Relaxed structures from a DFT study of Ta on Mo's site beside a vacancy of Se in free-standing monolayer 2H-MoSe2

They can include metastable forms and reference structures, such as a clean host or a free molecule. Learned potentials proposed many of the starting structures, and made any amorphous part.

A slab (Mo35Se71Ta, charge +1), relaxed in rev-vdW-DF2:
107
Lattice="19.8217 0 0 -9.9108 17.1661 0 0 0 19" pbc="T T F"
Se 0 1.949 7.684
Se 3.305 1.931 7.879
Se 6.608 1.914 7.94
Se 13.214 1.914 7.941
Se 16.517 1.931 7.879
Se -1.668 4.761 7.867
Se 1.668 4.761 7.867
Se 4.962 4.777 7.936
Se 14.86 4.777 7.936
Se -3.312 7.63 7.935
Se 0 7.64 7.914
Se 3.312 7.63 7.935
Se -1.652 10.492 7.942
Se 1.652 10.492 7.942
Se -6.598 13.338 7.936
Se -3.305 13.35 7.948
Se 3.305 13.35 7.948
Se 6.598 13.337 7.936
Se 0 13.356 7.949
Se -8.263 16.197 7.893
Se -4.944 16.217 7.925
Se -1.644 16.215 7.943
Se 1.644 16.215 7.943
Se 4.944 16.217 7.925
Se 8.263 16.197 7.893
Se 9.911 1.917 7.961
Se 8.263 4.771 7.962
Se 11.559 4.771 7.962
Se 6.609 7.628 7.962
Se 9.911 7.632 7.974
Se 13.212 7.628 7.962
Se -4.96 10.489 7.962
Se 4.96 10.489 7.962
Se 8.264 10.489 7.967
Se 11.558 10.489 7.967
Se 9.911 13.361 7.957
Ta 0 0.179 9.514
Mo -1.559 2.824 9.476
Mo 1.559 2.825 9.476
Mo 0 5.692 9.544
Mo 3.289 0.031 9.559
Mo 6.611 0.003 9.609
Mo 9.911 0.002 9.625
Mo 13.211 0.003 9.61
Mo 16.532 0.031 9.558
Mo 4.937 2.867 9.599
Mo 8.247 2.863 9.631
Mo 11.574 2.862 9.631
Mo 14.885 2.867 9.599
Mo -3.29 5.708 9.592
Mo 3.29 5.708 9.592
Mo 6.604 5.717 9.632
Mo 9.911 5.721 9.643
Mo 13.218 5.717 9.632
Mo -4.949 8.575 9.63
Mo -1.652 8.572 9.605
Mo 1.652 8.572 9.605
Mo 4.949 8.575 9.63
Mo 8.252 8.585 9.643
Mo 11.57 8.585 9.643
Mo -3.297 11.443 9.625
Mo 0 11.443 9.617
Mo 3.297 11.443 9.625
Mo 6.616 11.451 9.634
Mo 9.911 11.46 9.639
Mo 13.206 11.451 9.634
Mo -8.228 14.298 9.613
Mo -4.965 14.313 9.613
Mo -1.657 14.31 9.62
Mo 1.657 14.31 9.62
Mo 4.965 14.313 9.613
Mo 8.228 14.297 9.613
Se 3.182 1.927 11.214
Se 16.639 1.927 11.215
Se -1.586 4.667 11.217
Se 1.586 4.667 11.217
Se -8.293 16.294 11.237
Se 8.293 16.294 11.237
Se 6.573 1.907 11.29
Se 9.911 1.91 11.3
Se 13.248 1.907 11.29
Se 4.925 4.76 11.285
Se 8.251 4.763 11.312
Se 11.57 4.762 11.312
Se 14.896 4.76 11.285
Se -3.282 7.6 11.286
Se 0 7.581 11.254
Se 3.282 7.6 11.286
Se 6.594 7.621 11.311
Se 9.911 7.63 11.316
Se 13.228 7.621 11.311
Se -4.95 10.49 11.299
Se -1.645 10.475 11.29
Se 1.645 10.474 11.29
Se 4.95 10.49 11.299
Se 8.26 10.497 11.314
Se 11.562 10.497 11.315
Se -6.599 13.367 11.307
Se -3.311 13.359 11.292
Se 0 13.353 11.29
Se 3.311 13.359 11.292
Se 6.599 13.367 11.307
Se 9.911 13.39 11.289
Se -4.985 16.244 11.261
Se -1.658 16.217 11.295
Se 1.658 16.217 11.295
Se 4.985 16.244 11.261

A slab (Mo35Se71Ta, net moment 1 μB), relaxed in rev-vdW-DF2:
107
Lattice="19.8217 0 0 -9.9108 17.1661 0 0 0 19" pbc="T T F"
Se 0 1.943 7.692
Se 3.301 1.933 7.877
Se 6.607 1.915 7.94
Se 13.214 1.914 7.94
Se 16.521 1.932 7.876
Se -1.667 4.76 7.864
Se 1.668 4.76 7.864
Se 4.961 4.776 7.933
Se 14.86 4.775 7.933
Se -3.309 7.629 7.934
Se 0 7.64 7.912
Se 3.309 7.629 7.934
Se -1.654 10.494 7.94
Se 1.653 10.494 7.939
Se -6.601 13.34 7.933
Se 6.601 13.34 7.933
Se -3.304 13.352 7.945
Se 0 13.355 7.945
Se 3.304 13.352 7.945
Se -8.26 16.197 7.883
Se -4.946 16.217 7.922
Se -1.647 16.216 7.942
Se 1.647 16.216 7.942
Se 4.947 16.216 7.922
Se 8.261 16.197 7.883
Se 9.911 1.914 7.957
Se 8.261 4.77 7.959
Se 11.56 4.77 7.959
Se 6.609 7.629 7.958
Se 9.911 7.63 7.968
Se 13.213 7.629 7.958
Se -4.958 10.488 7.956
Se 4.958 10.488 7.956
Se 8.261 10.488 7.961
Se 11.56 10.488 7.961
Se 9.911 13.355 7.952
Ta 0.001 0.153 9.509
Mo -1.558 2.826 9.473
Mo 1.558 2.828 9.473
Mo 0 5.69 9.54
Mo 3.29 0.032 9.555
Mo 6.606 0.003 9.607
Mo 9.911 0.002 9.622
Mo 13.216 0.003 9.607
Mo 16.532 0.031 9.554
Mo 4.932 2.867 9.593
Mo 8.25 2.862 9.627
Mo 11.572 2.862 9.627
Mo 14.89 2.867 9.593
Mo -3.288 5.705 9.588
Mo 3.289 5.706 9.589
Mo 6.601 5.719 9.626
Mo 9.911 5.72 9.637
Mo 13.221 5.719 9.625
Mo -4.948 8.576 9.624
Mo -1.651 8.574 9.601
Mo 1.65 8.575 9.601
Mo 4.949 8.576 9.624
Mo 8.254 8.584 9.637
Mo 11.568 8.584 9.637
Mo -3.3 11.445 9.62
Mo 0 11.443 9.613
Mo 3.3 11.445 9.619
Mo -6.611 11.451 9.627
Mo 6.611 11.451 9.627
Mo 9.911 11.452 9.631
Mo -8.235 14.302 9.605
Mo -4.965 14.314 9.608
Mo -1.654 14.311 9.616
Mo 1.655 14.311 9.616
Mo 4.965 14.313 9.608
Mo 8.236 14.301 9.605
Se 3.177 1.924 11.212
Se 16.644 1.923 11.212
Se -1.587 4.669 11.212
Se 1.587 4.67 11.213
Se 0 7.581 11.248
Se -8.291 16.291 11.235
Se 8.292 16.29 11.234
Se 6.571 1.909 11.283
Se 9.911 1.908 11.296
Se 13.251 1.908 11.282
Se 4.925 4.759 11.279
Se 8.25 4.764 11.304
Se 11.572 4.764 11.304
Se 14.896 4.758 11.278
Se -3.282 7.6 11.279
Se 3.281 7.6 11.279
Se 6.595 7.623 11.304
Se 9.911 7.63 11.308
Se 13.227 7.623 11.303
Se -4.95 10.489 11.293
Se -1.647 10.477 11.284
Se 1.647 10.477 11.284
Se 4.949 10.489 11.293
Se 8.258 10.497 11.306
Se 11.564 10.497 11.306
Se -6.604 13.369 11.296
Se -3.311 13.361 11.285
Se 0 13.352 11.286
Se 3.311 13.361 11.285
Se 6.604 13.369 11.296
Se 9.911 13.383 11.278
Se -4.988 16.243 11.258
Se -1.66 16.218 11.289
Se 1.66 16.218 11.289
Se 4.989 16.243 11.257

A slab (Mo35Se71Ta, charge -1), relaxed in rev-vdW-DF2:
107
Lattice="19.8217 0 0 -9.9108 17.1661 0 0 0 19" pbc="T T F"
Se -0.003 1.94 7.695
Se -8.257 16.193 7.85
Se 3.297 1.931 7.868
Se 6.607 1.915 7.933
Se 13.216 1.915 7.937
Se 16.524 1.93 7.872
Se -1.667 4.759 7.86
Se 1.666 4.759 7.858
Se 4.96 4.775 7.928
Se 14.862 4.774 7.932
Se -3.308 7.628 7.932
Se 0 7.638 7.909
Se 3.307 7.63 7.93
Se -1.654 10.493 7.937
Se 1.653 10.494 7.937
Se 4.956 10.488 7.95
Se -6.607 13.343 7.933
Se -3.303 13.35 7.939
Se 6.606 13.344 7.934
Se 9.911 13.345 7.935
Se 0 13.353 7.941
Se 3.303 13.351 7.941
Se -4.947 16.211 7.912
Se -1.648 16.215 7.939
Se 1.65 16.215 7.94
Se 4.948 16.213 7.917
Se 8.256 16.193 7.852
Se 9.912 1.913 7.953
Se 8.261 4.771 7.957
Se 11.562 4.771 7.959
Se 6.609 7.632 7.955
Se 9.911 7.631 7.965
Se 13.213 7.631 7.957
Se -4.956 10.487 7.95
Se 8.258 10.489 7.957
Se 11.563 10.489 7.957
Mo 3.287 0.027 9.54
Mo 16.535 0.028 9.545
Ta 0 0.11 9.477
Mo -1.559 2.83 9.47
Mo 1.557 2.831 9.467
Mo 0.001 5.689 9.535
Mo 6.6 0.003 9.599
Mo 9.911 0 9.617
Mo 13.222 0.003 9.603
Mo 4.929 2.865 9.583
Mo 8.25 2.86 9.621
Mo 11.572 2.86 9.624
Mo 14.893 2.865 9.588
Mo -3.286 5.705 9.586
Mo 3.287 5.705 9.583
Mo 6.598 5.721 9.62
Mo 9.911 5.721 9.634
Mo 13.223 5.72 9.623
Mo -4.946 8.577 9.621
Mo -1.649 8.574 9.597
Mo 1.649 8.575 9.596
Mo 4.946 8.577 9.62
Mo 8.256 8.585 9.633
Mo 11.566 8.585 9.633
Mo -6.603 11.449 9.621
Mo -3.301 11.444 9.615
Mo 0 11.442 9.61
Mo 3.301 11.444 9.615
Mo 6.602 11.45 9.622
Mo 9.911 11.45 9.622
Mo -8.259 14.313 9.588
Mo -4.961 14.312 9.6
Mo -1.653 14.307 9.611
Mo 1.653 14.307 9.612
Mo 4.961 14.312 9.602
Mo 8.259 14.312 9.589
Se 3.174 1.917 11.199
Se 16.648 1.917 11.205
Se -1.586 4.67 11.209
Se 1.588 4.669 11.207
Se 0.001 7.579 11.243
Se -4.995 16.241 11.247
Se -8.294 16.294 11.225
Se 8.297 16.293 11.227
Se 6.567 1.907 11.273
Se 9.91 1.906 11.291
Se 13.254 1.907 11.277
Se 4.923 4.755 11.27
Se 8.247 4.764 11.297
Se 11.573 4.764 11.299
Se 14.898 4.755 11.274
Se -3.28 7.6 11.275
Se 3.28 7.599 11.273
Se 6.594 7.626 11.296
Se 9.91 7.631 11.305
Se 13.227 7.626 11.298
Se -4.949 10.491 11.291
Se -1.648 10.477 11.278
Se 1.648 10.477 11.278
Se 4.948 10.49 11.29
Se 8.256 10.503 11.297
Se 11.565 10.503 11.297
Se -6.618 13.378 11.276
Se -3.312 13.36 11.279
Se -0.001 13.351 11.282
Se 3.312 13.36 11.28
Se 6.618 13.377 11.279
Se 9.912 13.382 11.271
Se -1.665 16.217 11.28
Se 1.663 16.217 11.282
Se 4.996 16.241 11.25

A slab (Mo35Se71Ta, charge -2, net moment 1 μB), relaxed in rev-vdW-DF2:
107
Lattice="19.8217 0 0 -9.9108 17.1661 0 0 0 19" pbc="T T F"
Se 0 1.966 7.698
Se 3.337 1.912 7.837
Se 16.485 1.912 7.838
Se 6.619 1.907 7.926
Se 9.911 1.907 7.947
Se 13.203 1.907 7.927
Se -1.664 4.776 7.851
Se 1.663 4.775 7.851
Se 4.962 4.773 7.921
Se 14.859 4.773 7.921
Se -3.307 7.634 7.927
Se 0 7.638 7.907
Se 3.307 7.634 7.927
Se -1.653 10.493 7.938
Se 1.653 10.493 7.938
Se -3.301 13.346 7.939
Se 0 13.348 7.94
Se 3.301 13.347 7.94
Se -6.609 13.351 7.938
Se 6.609 13.352 7.938
Se 9.911 13.358 7.946
Se -8.268 16.208 7.871
Se -4.941 16.203 7.909
Se -1.645 16.207 7.935
Se 1.646 16.208 7.935
Se 4.942 16.204 7.91
Se 8.268 16.208 7.872
Se 8.262 4.77 7.952
Se 11.56 4.77 7.952
Se 6.609 7.635 7.955
Se 9.911 7.635 7.965
Se 13.213 7.635 7.956
Se -4.957 10.492 7.952
Se 4.957 10.492 7.953
Se 8.259 10.497 7.962
Se 11.562 10.497 7.962
Mo 1.638 2.801 9.437
Mo 18.184 2.803 9.436
Mo 3.306 0.026 9.54
Mo 16.517 0.026 9.541
Ta 0.001 0.161 9.505
Mo 0 5.697 9.533
Mo 4.941 2.853 9.572
Mo 8.254 2.857 9.616
Mo 11.567 2.857 9.616
Mo 14.881 2.853 9.573
Mo -3.291 5.709 9.573
Mo 3.291 5.709 9.572
Mo 6.601 5.718 9.614
Mo 9.911 5.721 9.629
Mo 13.22 5.718 9.615
Mo -4.945 8.58 9.619
Mo -1.647 8.577 9.596
Mo 1.647 8.577 9.596
Mo 4.945 8.58 9.619
Mo 8.255 8.588 9.633
Mo 11.566 8.588 9.633
Mo -3.299 11.444 9.616
Mo 0 11.441 9.611
Mo 3.299 11.444 9.616
Mo -6.602 11.455 9.625
Mo 6.602 11.455 9.625
Mo 9.911 11.458 9.629
Mo -8.257 14.32 9.598
Mo -4.953 14.31 9.602
Mo -1.651 14.303 9.61
Mo 1.651 14.304 9.61
Mo 4.954 14.31 9.602
Mo 8.258 14.32 9.598
Mo -3.303 17.163 9.595
Mo 0 17.161 9.612
Mo 3.303 17.163 9.596
Se 3.198 1.904 11.21
Se 16.625 1.905 11.211
Se -1.601 4.648 11.182
Se 1.6 4.648 11.181
Se 0 7.577 11.243
Se -4.986 16.238 11.247
Se 4.987 16.238 11.248
Se -8.289 16.311 11.234
Se 8.29 16.311 11.234
Se 6.573 1.903 11.268
Se 9.911 1.902 11.285
Se 13.249 1.903 11.268
Se 4.923 4.748 11.257
Se 14.899 4.749 11.258
Se 8.248 4.761 11.291
Se 11.574 4.761 11.292
Se -3.279 7.595 11.27
Se 3.279 7.595 11.27
Se 6.593 7.622 11.293
Se 9.911 7.631 11.302
Se 13.228 7.623 11.293
Se -4.948 10.49 11.291
Se -1.647 10.475 11.28
Se 1.647 10.475 11.28
Se 4.947 10.49 11.291
Se 8.255 10.505 11.299
Se 11.566 10.506 11.299
Se 0 13.349 11.282
Se -6.613 13.383 11.282
Se -3.308 13.358 11.282
Se 3.308 13.358 11.282
Se 6.613 13.383 11.283
Se 9.911 13.392 11.279
Se -1.661 16.214 11.278
Se 1.661 16.214 11.278
